Relaxed structures: F-43m GaN(100) on Pm-3m KMgF3(100)

8 cells of GaN(100) on 5 of KMgF3(100), with [001] along [012]; the film is strained by −1.8% and −1.8% in the plane and +2.0% along its normal. The learned potential PET-MAD placed the film on the substrate, for up to three pairs of terminations. DFT then relaxed up to 6 Å on each side of the interface, with the rest of the substrate held and the rest of the film rigid, and the same atoms of each slab alone.

The interface (75 F, 72 Ga, 25 K, 25 Mg and 72 N atoms), relaxed in r2SCAN+rVV10:
269
Lattice="3.95 7.9 0 -7.9 3.95 0 0 0 53.76" pbc="T T F"
F -1.979 1.975 6.908
F -5.929 5.925 6.908
F -1.979 5.925 6.908
F 1.971 5.925 6.908
F -1.979 9.875 6.908
K -3.951 3.949 6.984
K -0.001 3.949 6.984
K -3.951 7.899 6.984
K -0.001 7.899 6.984
K 3.949 7.899 6.984
Mg -1.978 1.975 8.888
F -0.002 1.975 8.903
F -5.926 3.95 8.904
F -1.976 3.95 8.904
F 1.974 3.95 8.904
Mg -5.928 5.925 8.888
F -3.952 5.925 8.903
Mg -1.978 5.925 8.888
F -0.002 5.925 8.903
Mg 1.972 5.925 8.888
F -1.976 7.9 8.904
F 1.974 7.9 8.904
F -3.952 9.875 8.903
Mg -1.978 9.875 8.888
F -0.002 9.875 8.903
F -1.977 1.975 10.88
K -3.953 3.946 10.892
K -0.003 3.946 10.892
F -5.927 5.925 10.88
F -1.977 5.925 10.88
F 1.973 5.925 10.88
K -3.953 7.896 10.892
K -0.003 7.896 10.892
K 3.947 7.896 10.892
F -1.977 9.875 10.88
F -3.95 1.975 12.866
Mg -1.975 1.975 12.866
F 0 1.975 12.866
F -5.925 3.95 12.866
F -1.975 3.95 12.866
F 1.975 3.95 12.866
Mg -5.925 5.925 12.866
F -3.95 5.925 12.866
Mg -1.975 5.925 12.866
F 0 5.925 12.866
Mg 1.975 5.925 12.866
F -1.975 7.9 12.866
F 1.975 7.9 12.866
F -3.95 9.875 12.866
Mg -1.975 9.875 12.866
K 0 0 14.841
F -1.975 1.975 14.841
K -3.95 3.95 14.841
K 0 3.95 14.841
F -5.925 5.925 14.841
F -1.975 5.925 14.841
F 1.975 5.925 14.841
K -3.95 7.9 14.841
K 0 7.9 14.841
F -1.975 9.875 14.841
F -3.95 1.975 16.816
Mg -1.975 1.975 16.816
F 0 1.975 16.816
F -5.925 3.95 16.816
F -1.975 3.95 16.816
F 1.975 3.95 16.816
Mg -5.925 5.925 16.816
F -3.95 5.925 16.816
Mg -1.975 5.925 16.816
F 0 5.925 16.816
Mg 1.975 5.925 16.816
F -1.975 7.9 16.816
F 1.975 7.9 16.816
F -3.95 9.875 16.816
Mg -1.975 9.875 16.816
K 0 0 18.791
F -1.975 1.975 18.791
K -3.95 3.95 18.791
K 0 3.95 18.791
F -5.925 5.925 18.791
F -1.975 5.925 18.791
F 1.975 5.925 18.791
K -3.95 7.9 18.791
K 0 7.9 18.791
F -1.975 9.875 18.791
F -5.918 7.897 20.717
F -3.95 1.983 20.754
Mg -1.971 1.971 20.779
F 0 1.971 20.753
F -5.908 3.97 20.821
F -1.973 3.967 20.761
Mg -5.938 5.935 20.758
F -3.952 5.936 20.833
Mg -1.971 5.945 20.782
F -0.013 5.931 20.781
Mg 1.964 5.914 20.78
F -1.985 7.914 20.837
F 1.974 7.889 20.76
F -3.931 9.894 20.788
Mg -1.956 9.892 20.794
F -1.989 1.976 22.717
F 1.977 5.855 22.726
F -6.031 6.081 22.739
K -3.998 8.043 22.744
K -3.805 3.885 22.753
K -0.084 3.959 22.847
F -1.955 5.856 22.792
K 3.75 7.854 22.848
F -1.905 9.964 22.808
K 0.251 7.839 22.95
F -1.963 8.022 24.55
Mg -5.924 5.798 24.574
F -5.685 3.928 24.703
F -4.037 6.132 24.665
Mg -2.093 6.167 24.684
Mg -1.811 9.922 24.749
F 0.073 1.625 24.924
F -0.175 5.998 25.034
F -2.104 4.299 25.28
F -3.686 9.848 25.272
F -0.038 9.534 25.456
F 1.733 3.61 25.652
F 1.995 7.448 25.726
Mg 1.108 5.523 26.386
Mg -0.873 1.075 26.493
Ga 0.122 8.545 27.042
Ga -3.806 9.993 27.14
Ga -1.944 4.307 27.151
Ga -5.773 6.468 27.316
N -0.316 4.818 27.82
N -1.324 7.786 27.835
N 0.562 1.799 27.86
N 2.482 5.752 27.927
N -2.317 10.694 27.863
N -3.436 3.821 27.998
N -4.193 6.878 27.995
N 1.676 8.885 27.965
Ga -6.756 4.254 29.027
Ga -0.846 6.338 29.001
Ga -1.827 9.235 29.043
Ga -2.858 2.405 29.138
Ga 0.09 3.347 29.062
Ga -3.809 5.334 29.099
Ga 2.091 7.319 29.062
Ga -4.811 8.295 29.156
N -1.34 2.86 30.242
N 1.571 3.828 30.223
N -5.322 4.819 30.211
N -2.298 5.834 30.21
N 0.623 6.798 30.199
N 3.59 7.785 30.197
N -3.308 8.782 30.236
N -0.385 9.756 30.241
Ga -0.851 1.361 31.356
Ga -4.818 3.346 31.364
Ga -1.836 4.353 31.365
Ga 1.105 5.328 31.359
Ga -5.811 6.294 31.36
Ga -2.821 7.292 31.364
Ga 0.126 8.274 31.36
Ga -3.816 10.267 31.362
N 0.618 1.86 32.508
N -3.325 3.844 32.496
N -0.361 4.832 32.511
N 2.596 5.813 32.495
N -4.319 6.799 32.493
N -1.349 7.788 32.511
N 1.612 8.774 32.497
N -2.343 10.755 32.51
Ga -2.834 2.358 33.645
Ga 0.128 3.346 33.645
Ga -6.784 4.333 33.645
Ga -3.822 5.321 33.645
Ga -0.859 6.308 33.645
Ga 2.103 7.296 33.645
Ga -4.809 8.283 33.645
Ga -1.847 9.271 33.645
N -1.353 2.852 34.791
N 1.61 3.839 34.791
N -5.303 4.827 34.791
N -2.34 5.814 34.791
N 0.622 6.802 34.791
N 3.585 7.789 34.791
N -3.328 8.777 34.791
N -0.365 9.764 34.791
Ga -0.859 1.371 35.937
Ga -4.809 3.346 35.937
Ga -1.847 4.333 35.937
Ga 1.116 5.321 35.937
Ga -5.797 6.308 35.937
Ga -2.834 7.296 35.937
Ga 0.128 8.283 35.937
Ga -3.822 10.258 35.937
N 0.622 1.864 37.083
N -3.328 3.839 37.083
N -0.365 4.827 37.083
N 2.597 5.814 37.083
N -4.315 6.802 37.083
N -1.353 7.79 37.083
N 1.61 8.777 37.083
N -2.34 10.752 37.083
Ga -2.834 2.358 38.229
Ga 0.128 3.346 38.229
Ga -6.784 4.333 38.229
Ga -3.822 5.321 38.229
Ga -0.859 6.308 38.229
Ga 2.103 7.296 38.229
Ga -4.809 8.283 38.229
Ga -1.847 9.271 38.229
N -1.353 2.852 39.375
N 1.61 3.839 39.375
N -5.303 4.827 39.375
N -2.34 5.814 39.375
N 0.622 6.802 39.375
N 3.585 7.789 39.375
N -3.328 8.777 39.375
N -0.365 9.764 39.375
Ga -0.859 1.371 40.522
Ga -4.809 3.346 40.522
Ga -1.847 4.333 40.522
Ga 1.116 5.321 40.522
Ga -5.797 6.308 40.522
Ga -2.834 7.296 40.522
Ga 0.128 8.283 40.522
Ga -3.822 10.258 40.522
N 0.622 1.864 41.668
N -3.328 3.839 41.668
N -0.365 4.827 41.668
N 2.597 5.814 41.668
N -4.315 6.802 41.668
N -1.353 7.79 41.668
N 1.61 8.777 41.668
N -2.34 10.752 41.668
Ga -2.833 2.358 42.808
Ga 0.129 3.346 42.807
Ga -6.783 4.333 42.808
Ga -3.821 5.321 42.807
Ga -0.858 6.308 42.808
Ga 2.104 7.295 42.807
Ga -4.808 8.283 42.808
Ga -1.846 9.27 42.807
N 1.607 3.837 43.948
N -2.343 5.812 43.948
N 3.582 7.787 43.948
N -0.368 9.762 43.948
N -1.35 2.851 43.95
N -5.3 4.826 43.95
N 0.625 6.801 43.95
N -3.325 8.776 43.95
Ga -0.856 1.368 45.098
Ga -4.806 3.343 45.098
Ga -1.846 4.333 45.098
Ga 1.119 5.318 45.098
Ga -5.796 6.308 45.098
Ga -2.831 7.293 45.098
Ga 0.129 8.283 45.098
Ga -3.821 10.258 45.098
N 0.592 1.957 46.256
N -3.359 3.932 46.256
N -0.334 4.732 46.252
N 2.567 5.907 46.256
N -4.284 6.707 46.252
N -1.383 7.882 46.256
N 1.641 8.682 46.252
N -2.309 10.657 46.252
Ga -2.832 2.357 46.844
Ga -6.782 4.332 46.844
Ga -0.857 6.307 46.844
Ga -4.807 8.282 46.844

The strained slab of F-43m GaN(100) alone (72 Ga and 72 N atoms), relaxed in r2SCAN+rVV10:
144
Lattice="3.95 7.9 0 -7.9 3.95 0 0 0 33.6" pbc="T T F"
Ga -1.846 4.352 7.023
Ga -5.795 6.328 7.023
Ga 0.13 8.302 7.023
Ga -3.819 10.278 7.023
N 0.526 1.853 7.626
N -3.424 3.827 7.626
N -0.269 4.879 7.625
N 2.503 5.803 7.625
N -4.218 6.854 7.625
N -1.448 7.777 7.625
N 1.708 8.829 7.625
N -2.241 10.804 7.626
Ga -2.833 2.378 8.781
Ga 0.13 3.366 8.781
Ga -6.783 4.353 8.781
Ga -3.82 5.341 8.781
Ga -0.858 6.328 8.781
Ga 2.105 7.315 8.781
Ga -4.808 8.303 8.781
Ga -1.845 9.29 8.781
N -1.35 2.867 9.936
N 1.61 3.864 9.936
N -5.3 4.842 9.936
N -2.341 5.839 9.936
N 0.625 6.817 9.935
N 3.585 7.814 9.936
N -3.324 8.792 9.935
N -0.366 9.79 9.936
Ga -0.857 1.391 11.077
Ga -4.807 3.366 11.077
Ga -1.844 4.353 11.074
Ga 1.118 5.341 11.077
Ga -5.795 6.328 11.074
Ga -2.832 7.316 11.077
Ga 0.13 8.303 11.073
Ga -3.82 10.278 11.074
N 0.626 1.885 12.217
N -3.324 3.86 12.217
N -0.364 4.847 12.218
N 2.6 5.835 12.218
N -4.315 6.822 12.217
N -1.349 7.81 12.217
N 1.61 8.797 12.217
N -2.34 10.771 12.217
Ga -2.831 2.378 13.358
Ga 0.131 3.366 13.358
Ga -6.781 4.354 13.358
Ga -3.819 5.341 13.358
Ga -0.856 6.328 13.358
Ga 2.106 7.316 13.358
Ga -4.806 8.303 13.358
Ga -1.844 9.291 13.358
N -1.35 2.872 14.504
N 1.612 3.86 14.504
N -5.3 4.847 14.504
N -2.338 5.835 14.504
N 0.625 6.822 14.504
N 3.587 7.81 14.504
N -3.325 8.797 14.504
N -0.363 9.785 14.504
Ga -0.856 1.391 15.65
Ga -4.806 3.366 15.65
Ga -1.844 4.354 15.65
Ga 1.119 5.341 15.65
Ga -5.794 6.329 15.65
Ga -2.831 7.316 15.65
Ga 0.131 8.303 15.65
Ga -3.819 10.278 15.65
N 0.625 1.885 16.796
N -3.325 3.86 16.796
N -0.363 4.847 16.796
N 2.6 5.835 16.796
N -4.313 6.822 16.796
N -1.35 7.81 16.796
N 1.612 8.797 16.796
N -2.338 10.772 16.796
Ga -2.831 2.378 17.943
Ga 0.131 3.366 17.943
Ga -6.781 4.354 17.943
Ga -3.819 5.341 17.943
Ga -0.856 6.328 17.943
Ga 2.106 7.316 17.943
Ga -4.806 8.303 17.943
Ga -1.844 9.291 17.943
N -1.35 2.872 19.089
N 1.612 3.86 19.089
N -5.3 4.847 19.089
N -2.338 5.835 19.089
N 0.625 6.822 19.089
N 3.587 7.81 19.089
N -3.325 8.797 19.089
N -0.363 9.785 19.089
Ga -0.856 1.391 20.235
Ga -4.806 3.366 20.235
Ga -1.844 4.354 20.235
Ga 1.119 5.341 20.235
Ga -5.794 6.329 20.235
Ga -2.831 7.316 20.235
Ga 0.131 8.303 20.235
Ga -3.819 10.278 20.235
N 0.625 1.885 21.381
N -3.325 3.86 21.381
N -0.363 4.847 21.381
N 2.6 5.835 21.381
N -4.313 6.822 21.381
N -1.35 7.81 21.381
N 1.612 8.797 21.381
N -2.338 10.772 21.381
Ga -2.83 2.378 22.521
Ga 0.131 3.366 22.521
Ga -6.78 4.353 22.521
Ga -3.819 5.341 22.521
Ga -0.856 6.328 22.521
Ga 2.106 7.316 22.521
Ga -4.806 8.303 22.521
Ga -1.844 9.291 22.521
N -1.347 2.872 23.663
N 1.61 3.857 23.662
N -5.297 4.847 23.663
N -2.34 5.832 23.662
N 0.628 6.822 23.663
N 3.585 7.807 23.662
N -3.322 8.797 23.663
N -0.365 9.782 23.662
Ga -0.854 1.389 24.811
Ga -4.803 3.364 24.811
Ga -1.843 4.353 24.811
Ga 1.121 5.339 24.811
Ga -5.793 6.328 24.811
Ga -2.828 7.314 24.811
Ga 0.132 8.303 24.811
Ga -3.818 10.278 24.811
N 0.594 1.977 25.969
N -3.356 3.952 25.969
N -0.331 4.752 25.965
N 2.569 5.927 25.969
N -4.281 6.727 25.965
N -1.381 7.902 25.969
N 1.644 8.702 25.965
N -2.306 10.677 25.965
Ga -2.829 2.377 26.557
Ga -6.779 4.352 26.557
Ga -0.854 6.327 26.557
Ga -4.804 8.302 26.557

The interface (75 F, 72 Ga, 25 K, 25 Mg and 72 N atoms), relaxed in r2SCAN+rVV10:
269
Lattice="3.95 7.9 0 -7.9 3.95 0 0 0 53.76" pbc="T T F"
F -3.953 1.976 7.118
F -0.003 1.976 7.118
F -5.934 3.95 7.118
F -1.984 3.95 7.118
F 1.966 3.949 7.118
F -3.953 5.926 7.118
F -0.003 5.926 7.118
F -1.984 7.899 7.118
F 1.966 7.899 7.118
F -3.953 9.876 7.118
Mg -1.979 1.976 7.227
Mg -5.929 5.926 7.227
Mg -1.979 5.926 7.227
Mg 1.971 5.926 7.227
Mg -1.979 9.876 7.227
K -3.953 3.949 9.111
K -0.003 3.949 9.111
K -3.953 7.899 9.111
K -0.003 7.899 9.111
K 3.947 7.899 9.111
F -1.976 1.975 9.166
F -5.926 5.925 9.166
F -1.976 5.925 9.166
F 1.974 5.925 9.166
F -1.976 9.875 9.166
Mg -1.974 1.976 11.147
F -0.002 1.974 11.139
F -5.929 3.951 11.14
F -1.979 3.95 11.14
F 1.971 3.95 11.14
Mg -5.924 5.926 11.147
F -3.952 5.925 11.139
Mg -1.974 5.926 11.147
F -0.002 5.924 11.139
Mg 1.976 5.926 11.147
F -1.979 7.901 11.14
F 1.971 7.901 11.14
F -3.952 9.874 11.139
Mg -1.974 9.876 11.147
F -0.002 9.874 11.139
K 0 0 13.128
F -1.975 1.975 13.128
K -3.95 3.95 13.128
K 0 3.95 13.128
F -5.925 5.925 13.128
F -1.975 5.925 13.128
F 1.975 5.925 13.128
K -3.95 7.9 13.128
K 0 7.9 13.128
F -1.975 9.875 13.128
F -3.95 1.975 15.103
Mg -1.975 1.975 15.103
F 0 1.975 15.103
F -5.925 3.95 15.103
F -1.975 3.95 15.103
F 1.975 3.95 15.103
Mg -5.925 5.925 15.103
F -3.95 5.925 15.103
Mg -1.975 5.925 15.103
F 0 5.925 15.103
Mg 1.975 5.925 15.103
F -1.975 7.9 15.103
F 1.975 7.9 15.103
F -3.95 9.875 15.103
Mg -1.975 9.875 15.103
K 0 0 17.078
F -1.975 1.975 17.078
K -3.95 3.95 17.078
K 0 3.95 17.078
F -5.925 5.925 17.078
F -1.975 5.925 17.078
F 1.975 5.925 17.078
K -3.95 7.9 17.078
K 0 7.9 17.078
F -1.975 9.875 17.078
F -3.95 1.975 19.053
Mg -1.975 1.975 19.053
F 0 1.975 19.053
F -5.925 3.95 19.053
F -1.975 3.95 19.053
F 1.975 3.95 19.053
Mg -5.925 5.925 19.053
F -3.95 5.925 19.053
Mg -1.975 5.925 19.053
F 0 5.925 19.053
Mg 1.975 5.925 19.053
F -1.975 7.9 19.053
F 1.975 7.9 19.053
F -3.95 9.875 19.053
Mg -1.975 9.875 19.053
F -1.981 1.968 21.04
K -3.933 3.942 21.025
K -0.015 3.955 21.024
F -5.924 5.924 21
F -1.968 5.932 21.041
K -3.951 7.92 21.044
K 0.001 7.899 21.043
K -3.948 11.828 21.048
F 2.001 5.949 21.061
F -2 9.851 21.061
F -0.012 1.941 22.908
Mg -5.925 5.923 22.945
F -3.937 5.96 22.913
Mg -1.955 1.91 23.032
F -3.888 1.968 22.991
F -5.895 3.927 22.956
F 1.948 3.971 22.953
F -0.059 5.93 22.995
Mg -1.992 5.989 23.032
F -1.975 3.95 23.127
Mg 1.909 5.921 23.065
F -1.966 7.944 23.091
F 1.966 7.856 23.09
Mg -1.905 9.877 23.065
F -3.948 9.875 23.263
F -5.926 5.924 24.828
K -0.067 3.648 24.893
K -3.88 4.256 24.898
F -1.74 1.749 25.125
F 1.494 5.717 25.103
F -2.202 6.151 25.125
F -1.478 10.077 25.104
K -7.485 3.797 25.194
K -4.354 8.034 25.171
K 0.008 7.896 25.268
Ga -1.275 1.348 27.049
Ga -4.966 2.673 27.111
Ga 1.039 5.215 27.11
Ga -2.664 6.56 27.05
N 0.424 1.592 27.623
N -3.367 3.317 27.643
N -0.561 4.575 27.643
N -4.361 6.303 27.623
N 2.657 5.435 27.773
N -1.336 7.506 27.777
N 1.354 8.29 27.778
N -2.635 10.361 27.775
Ga -0.01 3.046 28.826
Ga -6.955 4.041 28.807
Ga -3.921 4.848 28.824
Ga -4.878 7.805 28.808
Ga 2.077 6.915 28.919
Ga -2.058 8.881 28.921
Ga -3.008 1.894 28.967
Ga -0.923 6 28.963
N -1.479 2.486 30.012
N 1.496 3.445 29.975
N -5.427 4.449 29.974
N -2.452 5.41 30.01
N 0.564 6.432 30.074
N 3.51 7.44 30.058
N -3.492 8.354 30.058
N -0.545 9.364 30.076
Ga -5.915 5.922 31.138
Ga -0.965 1.011 31.176
Ga -4.955 2.982 31.168
Ga -1.965 3.948 31.174
Ga 1.023 4.914 31.167
Ga -2.965 6.884 31.176
Ga 0.01 7.897 31.205
Ga -3.941 9.872 31.17
N 0.518 1.487 32.311
N -3.455 3.457 32.307
N -0.475 4.438 32.308
N 2.483 5.427 32.318
N -4.449 6.407 32.311
N -1.482 7.392 32.318
N 1.502 8.402 32.318
N -2.465 10.368 32.318
Ga -2.953 1.972 33.456
Ga 0.01 2.96 33.456
Ga -6.903 3.947 33.456
Ga -3.94 4.935 33.456
Ga -0.978 5.922 33.456
Ga 1.985 6.91 33.456
Ga -4.928 7.897 33.456
Ga -1.965 8.885 33.456
N -1.471 2.466 34.602
N 1.491 3.453 34.602
N -5.421 4.441 34.602
N -2.459 5.428 34.602
N 0.504 6.416 34.602
N 3.466 7.403 34.602
N -3.446 8.391 34.602
N -0.484 9.378 34.602
Ga -0.978 0.985 35.748
Ga -4.928 2.96 35.748
Ga -1.965 3.947 35.748
Ga 0.997 4.935 35.748
Ga -5.915 5.922 35.748
Ga -2.953 6.91 35.748
Ga 0.01 7.897 35.748
Ga -3.94 9.872 35.748
N 0.504 1.478 36.894
N -3.446 3.454 36.894
N -0.484 4.441 36.894
N 2.479 5.428 36.894
N -4.434 6.416 36.894
N -1.471 7.403 36.894
N 1.491 8.391 36.894
N -2.459 10.366 36.894
Ga -2.953 1.972 38.04
Ga 0.01 2.96 38.04
Ga -6.903 3.947 38.04
Ga -3.94 4.935 38.04
Ga -0.978 5.922 38.04
Ga 1.985 6.91 38.04
Ga -4.928 7.897 38.04
Ga -1.965 8.885 38.04
N -1.471 2.466 39.187
N 1.491 3.453 39.187
N -5.421 4.441 39.187
N -2.459 5.428 39.187
N 0.504 6.416 39.187
N 3.466 7.403 39.187
N -3.446 8.391 39.187
N -0.484 9.378 39.187
Ga -0.978 0.985 40.333
Ga -4.928 2.96 40.333
Ga -1.965 3.947 40.333
Ga 0.997 4.935 40.333
Ga -5.915 5.922 40.333
Ga -2.953 6.91 40.333
Ga 0.01 7.897 40.333
Ga -3.94 9.872 40.333
N 0.504 1.478 41.479
N -3.446 3.454 41.479
N -0.484 4.441 41.479
N 2.479 5.428 41.479
N -4.434 6.416 41.479
N -1.471 7.403 41.479
N 1.491 8.391 41.479
N -2.459 10.366 41.479
Ga -2.952 1.972 42.619
Ga 0.011 2.96 42.619
Ga -6.902 3.947 42.619
Ga -3.939 4.935 42.619
Ga -0.977 5.922 42.619
Ga 1.986 6.91 42.619
Ga -4.927 7.897 42.619
Ga -1.964 8.885 42.619
N -1.474 2.464 43.76
N 1.494 3.453 43.761
N -5.424 4.439 43.76
N -2.456 5.428 43.761
N 0.501 6.414 43.76
N 3.469 7.403 43.761
N -3.449 8.389 43.76
N -0.481 9.378 43.761
Ga -0.977 0.984 44.909
Ga -4.927 2.959 44.909
Ga -1.962 3.945 44.909
Ga 0.998 4.934 44.909
Ga -5.912 5.92 44.909
Ga -2.952 6.909 44.909
Ga 0.013 7.895 44.909
Ga -3.937 9.87 44.909
N 0.535 1.384 46.063
N -3.415 3.359 46.063
N -0.515 4.534 46.067
N 2.51 5.334 46.063
N -4.465 6.509 46.067
N -1.44 7.309 46.063
N 1.46 8.484 46.067
N -2.49 10.459 46.067
Ga 0.012 2.958 46.655
Ga -3.938 4.933 46.655
Ga 1.987 6.908 46.655
Ga -1.963 8.883 46.655

The interface (75 F, 72 Ga, 25 K, 25 Mg and 72 N atoms), relaxed in r2SCAN+rVV10:
269
Lattice="3.95 7.9 0 -7.9 3.95 0 0 0 56" pbc="T T F"
F -3.953 1.976 7.343
F -0.003 1.976 7.343
F -5.934 3.95 7.343
F -1.984 3.95 7.343
F 1.966 3.949 7.343
F -3.953 5.926 7.343
F -0.003 5.926 7.343
F -1.984 7.899 7.343
F 1.966 7.899 7.343
F -3.953 9.876 7.343
Mg -1.979 1.976 7.453
Mg -5.929 5.926 7.453
Mg -1.979 5.926 7.453
Mg 1.971 5.926 7.453
Mg -1.979 9.876 7.453
K -3.953 3.949 9.337
K -0.003 3.949 9.337
K -3.953 7.899 9.337
K -0.003 7.899 9.337
K 3.947 7.899 9.337
F -1.976 1.975 9.392
F -5.926 5.925 9.392
F -1.976 5.925 9.392
F 1.974 5.925 9.392
F -1.976 9.875 9.392
Mg -1.974 1.976 11.373
F -0.002 1.974 11.364
F -5.929 3.951 11.365
F -1.979 3.95 11.365
F 1.971 3.95 11.365
Mg -5.924 5.926 11.373
F -3.952 5.925 11.364
Mg -1.974 5.926 11.373
F -0.002 5.924 11.364
Mg 1.976 5.926 11.373
F -1.979 7.901 11.365
F 1.971 7.901 11.365
F -3.952 9.874 11.364
Mg -1.974 9.876 11.373
F -0.002 9.874 11.364
K 0 0 13.353
F -1.975 1.975 13.353
K -3.95 3.95 13.353
K 0 3.95 13.353
F -5.925 5.925 13.353
F -1.975 5.925 13.353
F 1.975 5.925 13.353
K -3.95 7.9 13.353
K 0 7.9 13.353
F -1.975 9.875 13.353
F -3.95 1.975 15.328
Mg -1.975 1.975 15.328
F 0 1.975 15.328
F -5.925 3.95 15.328
F -1.975 3.95 15.328
F 1.975 3.95 15.328
Mg -5.925 5.925 15.328
F -3.95 5.925 15.328
Mg -1.975 5.925 15.328
F 0 5.925 15.328
Mg 1.975 5.925 15.328
F -1.975 7.9 15.328
F 1.975 7.9 15.328
F -3.95 9.875 15.328
Mg -1.975 9.875 15.328
K 0 0 17.303
F -1.975 1.975 17.303
K -3.95 3.95 17.303
K 0 3.95 17.303
F -5.925 5.925 17.303
F -1.975 5.925 17.303
F 1.975 5.925 17.303
K -3.95 7.9 17.303
K 0 7.9 17.303
F -1.975 9.875 17.303
F -3.95 1.975 19.278
Mg -1.975 1.975 19.278
F 0 1.975 19.278
F -5.925 3.95 19.278
F -1.975 3.95 19.278
F 1.975 3.95 19.278
Mg -5.925 5.925 19.278
F -3.95 5.925 19.278
Mg -1.975 5.925 19.278
F 0 5.925 19.278
Mg 1.975 5.925 19.278
F -1.975 7.9 19.278
F 1.975 7.9 19.278
F -3.95 9.875 19.278
Mg -1.975 9.875 19.278
F -1.973 1.97 21.271
K 0 3.947 21.262
K -3.955 3.953 21.258
F -5.925 5.926 21.281
F -1.987 5.929 21.27
F 1.982 5.913 21.281
K -3.957 7.9 21.268
K 0.002 7.9 21.26
F -1.981 9.881 21.275
K -3.949 11.846 21.262
F -3.94 1.98 23.24
F -0.006 1.969 23.243
F -1.983 3.96 23.243
F -0.006 5.924 23.239
F -1.98 7.913 23.235
Mg -1.97 1.972 23.272
F -5.928 3.945 23.258
F 1.966 3.936 23.291
Mg -5.944 5.916 23.302
F -3.969 5.928 23.277
Mg -1.985 5.946 23.266
Mg 1.966 5.908 23.29
F 1.979 7.888 23.262
F -3.951 9.866 23.288
Mg -1.966 9.875 23.283
K -3.897 3.974 25.132
K -0.074 3.99 25.168
F -1.995 5.986 25.234
K -3.952 7.899 25.23
K 0.01 7.903 25.159
K -3.979 11.781 25.163
F -1.947 1.993 25.251
F -6.002 5.846 25.313
F 1.939 5.894 25.285
F -1.905 9.891 25.272
N -1.345 4.407 27.835
N 0.643 8.207 27.875
N -4.246 6.796 28.006
N -3.744 10.04 27.988
Ga -0.702 3.256 29.05
Ga -4.455 5.288 29.03
Ga -1.533 5.815 28.971
Ga 1.418 7.027 29.009
Ga -5.325 7.909 29.02
Ga -2.723 8.835 28.971
Ga 0.496 9.575 29.03
Ga -3.491 11.482 29.07
N -5.966 4.45 30.002
N 0.948 3.458 30.065
N -1.127 9.368 30.092
N -2.064 2.434 30.166
N -0.059 6.381 30.157
N 2.881 7.43 30.243
N -2.996 5.432 30.265
N -4.027 8.398 30.37
Ga -6.495 5.918 31.246
Ga -1.557 0.997 31.348
Ga -5.495 2.954 31.258
Ga -2.549 3.925 31.326
Ga 0.433 4.923 31.303
Ga -0.585 7.882 31.275
Ga -3.519 6.898 31.392
Ga -4.53 9.892 31.388
N -0.05 1.488 32.441
N -4.042 3.438 32.444
N -1.049 4.416 32.457
N 1.877 5.422 32.487
N -5.047 6.382 32.464
N -2.02 7.403 32.486
N 0.89 8.392 32.455
N -3.007 10.4 32.466
Ga -3.541 1.965 33.602
Ga -0.56 2.954 33.605
Ga -7.473 3.958 33.605
Ga -4.527 4.919 33.602
Ga -1.544 5.905 33.602
Ga 1.392 6.916 33.606
Ga -5.512 7.88 33.603
Ga -2.537 8.895 33.6
N -2.05 2.461 34.745
N 0.913 3.449 34.745
N -6 4.436 34.745
N -3.038 5.424 34.745
N -0.075 6.411 34.745
N 2.888 7.399 34.745
N -4.025 8.386 34.745
N -1.063 9.374 34.745
Ga -1.556 0.98 35.891
Ga -5.506 2.955 35.891
Ga -2.544 3.943 35.891
Ga 0.419 4.93 35.891
Ga -6.494 5.918 35.891
Ga -3.531 6.905 35.891
Ga -0.569 7.893 35.891
Ga -4.519 9.868 35.891
N -0.075 1.474 37.037
N -4.025 3.449 37.037
N -1.062 4.436 37.037
N 1.9 5.424 37.037
N -5.013 6.411 37.037
N -2.05 7.399 37.037
N 0.913 8.386 37.037
N -3.038 10.361 37.037
Ga -3.531 1.968 38.183
Ga -0.569 2.955 38.183
Ga -7.481 3.943 38.183
Ga -4.519 4.93 38.183
Ga -1.556 5.918 38.183
Ga 1.406 6.905 38.183
Ga -5.506 7.893 38.183
Ga -2.544 8.88 38.183
N -2.05 2.461 39.33
N 0.913 3.449 39.33
N -6 4.436 39.33
N -3.038 5.424 39.33
N -0.075 6.411 39.33
N 2.888 7.399 39.33
N -4.025 8.386 39.33
N -1.063 9.374 39.33
Ga -1.556 0.98 40.476
Ga -5.506 2.955 40.476
Ga -2.544 3.943 40.476
Ga 0.419 4.93 40.476
Ga -6.494 5.918 40.476
Ga -3.531 6.905 40.476
Ga -0.569 7.893 40.476
Ga -4.519 9.868 40.476
N -0.075 1.474 41.622
N -4.025 3.449 41.622
N -1.062 4.436 41.622
N 1.9 5.424 41.622
N -5.013 6.411 41.622
N -2.05 7.399 41.622
N 0.913 8.386 41.622
N -3.038 10.361 41.622
Ga -3.531 1.968 42.768
Ga -0.569 2.955 42.768
Ga -7.481 3.943 42.768
Ga -4.519 4.93 42.768
Ga -1.556 5.918 42.768
Ga 1.406 6.905 42.768
Ga -5.506 7.893 42.768
Ga -2.544 8.88 42.768
N -2.051 2.461 43.921
N 0.913 3.445 43.911
N -6.001 4.436 43.921
N -3.037 5.42 43.911
N -0.076 6.411 43.921
N 2.888 7.395 43.911
N -4.026 8.386 43.921
N -1.062 9.37 43.911
Ga -1.553 0.965 45.046
Ga -5.503 2.94 45.046
Ga 0.422 4.915 45.046
Ga -3.528 6.89 45.046
Ga -2.548 3.954 45.054
Ga -6.498 5.929 45.054
Ga -0.573 7.904 45.054
Ga -4.523 9.879 45.054
N -0.081 1.465 46.206
N -4.031 3.44 46.206
N -1.058 4.433 46.206
N 1.894 5.415 46.206
N -5.008 6.408 46.206
N -2.056 7.39 46.206
N 0.917 8.383 46.206
N -3.033 10.358 46.206
Ga -3.297 2.033 47.342
Ga -0.798 2.866 47.339
Ga -7.247 4.008 47.342
Ga -4.748 4.841 47.339
Ga -1.322 5.983 47.342
Ga 1.177 6.816 47.339
Ga -5.272 7.958 47.342
Ga -2.773 8.791 47.339
N -2.078 2.546 48.565
N -6.028 4.521 48.565
N -0.103 6.496 48.565
N -4.053 8.471 48.565
